Relaxed structures: bilayer NiBr2

The layers stand free in vacuum.

One layer alone (2 Br and 1 Ni atoms), relaxed in r2SCAN+rVV10:
3
Lattice="3.6413 0 0 -1.8206 3.1534 0 0 0 25.92" pbc="T T F"
Br 0 0 14.609
Ni 1.821 1.051 16.028
Br 0 2.102 17.449
